Relaxed structures: Ba4TiRu3O12

Hydrostatic pressure was applied to Ba4TiRu3O12. The atoms and the lattice relaxed at each pressure.

Ba4TiRu3O12 (R-3m), spin-polarized, relaxed in PBEsol (VASP) (doubtful):
{"group": "R-3m", "cell": {"a": 5.673, "c": 28.297}, "sites": [["Ba", "6c", 0, 0, 0.1262], ["Ba", "6c", 0, 0, 0.2887], ["O", "18h", 0.0031, 0.5015, 0.7059], ["O", "18h", 0.0186, 0.5093, 0.1224], ["Ru", "3b", 0, 0, 0.5], ["Ru", "6c", 0, 0, 0.4109], ["Ti", "3a", 0, 0, 0]]}

Ba4TiRu3O12 (R-3m), at 2.5 GPa, spin-polarized, relaxed in r2SCAN (VASP):
{"group": "R-3m", "cell": {"a": 5.699, "c": 28.284}, "sites": [["Ba", "6c", 0, 0, 0.127], ["Ba", "6c", 0, 0, 0.2885], ["O", "18h", 0.0041, 0.502, 0.706], ["O", "18h", 0.0178, 0.5089, 0.1221], ["Ru", "3b", 0, 0, 0.5], ["Ru", "6c", 0, 0, 0.411], ["Ti", "3a", 0, 0, 0]]}

Ba4TiRu3O12 (R-3m), at 2.5 GPa, spin-polarized, relaxed in PBEsol (VASP) (doubtful):
{"group": "R-3m", "cell": {"a": 5.637, "c": 28.167}, "sites": [["Ba", "6c", 0, 0, 0.1266], ["Ba", "6c", 0, 0, 0.2885], ["O", "18h", 0.003, 0.5015, 0.7059], ["O", "18h", 0.0163, 0.5081, 0.1224], ["Ru", "3b", 0, 0, 0.5], ["Ru", "6c", 0, 0, 0.4109], ["Ti", "3a", 0, 0, 0]]}

Ba4TiRu3O12 (R-3m), at 5 GPa, spin-polarized, relaxed in r2SCAN (VASP):
{"group": "R-3m", "cell": {"a": 5.666, "c": 28.16}, "sites": [["Ba", "6c", 0, 0, 0.1272], ["Ba", "6c", 0, 0, 0.2885], ["O", "18h", 0.004, 0.502, 0.706], ["O", "18h", 0.0158, 0.5079, 0.1221], ["Ru", "3b", 0, 0, 0.5], ["Ru", "6c", 0, 0, 0.4111], ["Ti", "3a", 0, 0, 0]]}

Ba4TiRu3O12 (R-3m), at 5 GPa, spin-polarized, relaxed in PBEsol (VASP) (doubtful):
{"group": "R-3m", "cell": {"a": 5.604, "c": 28.047}, "sites": [["Ba", "6c", 0, 0, 0.1268], ["Ba", "6c", 0, 0, 0.2885], ["O", "18h", 0.0029, 0.5015, 0.7059], ["O", "18h", 0.0142, 0.5071, 0.1225], ["Ru", "3b", 0, 0, 0.5], ["Ru", "6c", 0, 0, 0.4109], ["Ti", "3a", 0, 0, 0]]}

Ba4TiRu3O12 (R-3m), at 7.5 GPa, spin-polarized, relaxed in r2SCAN (VASP):
{"group": "R-3m", "cell": {"a": 5.635, "c": 28.046}, "sites": [["Ba", "6c", 0, 0, 0.1274], ["Ba", "6c", 0, 0, 0.2884], ["O", "18h", 0.0039, 0.502, 0.7061], ["O", "18h", 0.0139, 0.507, 0.1222], ["Ru", "3b", 0, 0, 0.5], ["Ru", "6c", 0, 0, 0.4111], ["Ti", "3a", 0, 0, 0]]}

Ba4TiRu3O12 (R-3m), at 7.5 GPa, spin-polarized, relaxed in PBEsol (VASP) (doubtful):
{"group": "R-3m", "cell": {"a": 5.574, "c": 27.939}, "sites": [["Ba", "6c", 0, 0, 0.127], ["Ba", "6c", 0, 0, 0.2884], ["O", "18h", 0.0029, 0.5015, 0.706], ["O", "18h", 0.0123, 0.5062, 0.1225], ["Ru", "3b", 0, 0, 0.5], ["Ru", "6c", 0, 0, 0.4109], ["Ti", "3a", 0, 0, 0]]}
